Relaxed structures from a DFT study of Ru(CH2C(CH)CH2) adsorbed on Ru/Si-terminated CsCl-type RuSi(110)

They can include metastable forms and reference structures, such as a clean host or a free molecule. Learned potentials proposed many of the starting structures, and made any amorphous part.

A slab (C4H5Ru33Si32), relaxed in rev-vdW-DF2 with the first 32 atoms held:
74
Lattice="10.1525 0 0 -3.3842 9.5719 0 0 0 22.5" pbc="T T F"
Ru 0.846 1.196 6
Si 3.384 1.196 6
Ru 5.922 1.196 6
Si 8.46 1.196 6
Si 0 3.59 6
Ru 2.538 3.59 6
Si 5.076 3.59 6
Ru 7.614 3.59 6
Ru -0.846 5.982 6
Si 1.692 5.982 6
Ru 4.23 5.982 6
Si 6.768 5.982 6
Si -1.692 8.375 6
Ru 0.846 8.375 6
Si 3.384 8.375 6
Ru 5.922 8.375 6
Si 0 0 8.072
Ru 2.538 0 8.072
Si 5.076 0 8.072
Ru 7.614 0 8.072
Ru -0.846 2.393 8.072
Si 1.692 2.393 8.072
Ru 4.23 2.393 8.072
Si 6.768 2.393 8.072
Si -1.692 4.786 8.072
Ru 0.846 4.786 8.072
Si 3.384 4.786 8.072
Ru 5.922 4.786 8.072
Ru -2.538 7.179 8.072
Si 0 7.179 8.072
Ru 2.538 7.179 8.072
Si 5.076 7.179 8.072
Ru 0.817 1.202 10.111
Ru 5.931 1.18 10.08
Ru 2.492 3.61 10.111
Ru 7.636 3.563 10.097
Ru -0.834 5.97 10.102
Ru 4.234 5.968 10.098
Ru 0.845 8.368 10.077
Ru 5.92 8.371 10.076
Si 3.395 1.208 10.203
Si 8.444 1.175 10.178
Si -0.011 3.585 10.231
Si 5.079 3.599 10.18
Si 1.716 6.008 10.193
Si 6.777 5.985 10.178
Si -1.691 8.372 10.171
Si 3.391 8.377 10.164
Ru 4.268 2.427 12.123
Ru 5.964 4.797 12.123
Ru 2.572 7.232 12.113
Ru 7.601 7.21 12.12
Ru -0.837 9.53 12.117
Ru 4.237 9.562 12.117
Ru 9.274 2.411 12.223
Si -1.676 4.841 12.243
Ru 0.797 4.849 12.201
Si 10.139 0.004 12.281
Si 5.069 0.063 12.266
Si 1.586 2.203 12.257
Si 6.723 2.371 12.25
Si 0.001 7.168 12.251
Si 5.095 7.179 12.294
Si 3.488 4.925 12.357
Ru 2.481 3.413 13.929
C 0.885 4.747 14.243
C -0.558 2.579 14.415
H 8.629 2.993 14.749
H -0.445 1.584 14.867
C 0.538 3.485 14.866
H 1.13 5.617 14.866
C 1.502 3.142 15.862
H 1.517 2.132 16.284
H 1.929 3.932 16.491

A slab (C4H5Ru33Si32), relaxed in rev-vdW-DF2 with the first 32 atoms held:
74
Lattice="10.1525 0 0 -3.3842 9.5719 0 0 0 22.5" pbc="T T F"
Ru 0.846 1.196 6
Si 3.384 1.196 6
Ru 5.922 1.196 6
Si 8.46 1.196 6
Si 0 3.59 6
Ru 2.538 3.59 6
Si 5.076 3.59 6
Ru 7.614 3.59 6
Ru -0.846 5.982 6
Si 1.692 5.982 6
Ru 4.23 5.982 6
Si 6.768 5.982 6
Si -1.692 8.375 6
Ru 0.846 8.375 6
Si 3.384 8.375 6
Ru 5.922 8.375 6
Si 0 0 8.072
Ru 2.538 0 8.072
Si 5.076 0 8.072
Ru 7.614 0 8.072
Ru -0.846 2.393 8.072
Si 1.692 2.393 8.072
Ru 4.23 2.393 8.072
Si 6.768 2.393 8.072
Si -1.692 4.786 8.072
Ru 0.846 4.786 8.072
Si 3.384 4.786 8.072
Ru 5.922 4.786 8.072
Ru -2.538 7.179 8.072
Si 0 7.179 8.072
Ru 2.538 7.179 8.072
Si 5.076 7.179 8.072
Ru 2.538 3.541 10.047
Ru 4.233 6.01 10.048
Ru 0.846 1.178 10.081
Ru 5.882 1.197 10.096
Ru 7.553 3.602 10.149
Ru -0.834 5.948 10.108
Ru 0.834 8.359 10.072
Ru 5.933 8.374 10.076
Si 3.371 1.184 10.171
Si 8.491 1.217 10.199
Si 0.011 3.588 10.22
Si 1.733 5.976 10.188
Si 6.774 5.996 10.217
Si -1.687 8.381 10.164
Si 3.377 8.38 10.155
Si 5.032 3.646 10.254
Ru 2.56 0 12.112
Ru 0.995 4.815 12.148
Ru -2.496 7.241 12.118
Ru 2.541 7.226 12.133
Ru 4.243 9.536 12.094
Si 6.7 2.17 12.185
Ru -0.778 2.386 12.16
Si 1.694 2.412 12.221
Ru 4.209 2.418 12.205
Ru 5.797 4.869 12.219
Si 5.074 7.177 12.167
Si 0.009 0.048 12.263
Si 5.074 0.025 12.283
Si 0.047 7.218 12.289
Si -1.412 5.03 12.358
Si 3.421 4.971 12.86
Ru 7.494 3.633 13.699
C 4.745 4.965 14.202
C 4.594 2.481 14.399
C 5.314 3.736 14.709
H 5.106 1.592 14.787
H 3.569 2.519 14.799
H 4.992 5.876 14.762
C 6.477 3.771 15.563
H 6.737 4.735 16.017
H 6.692 2.891 16.18
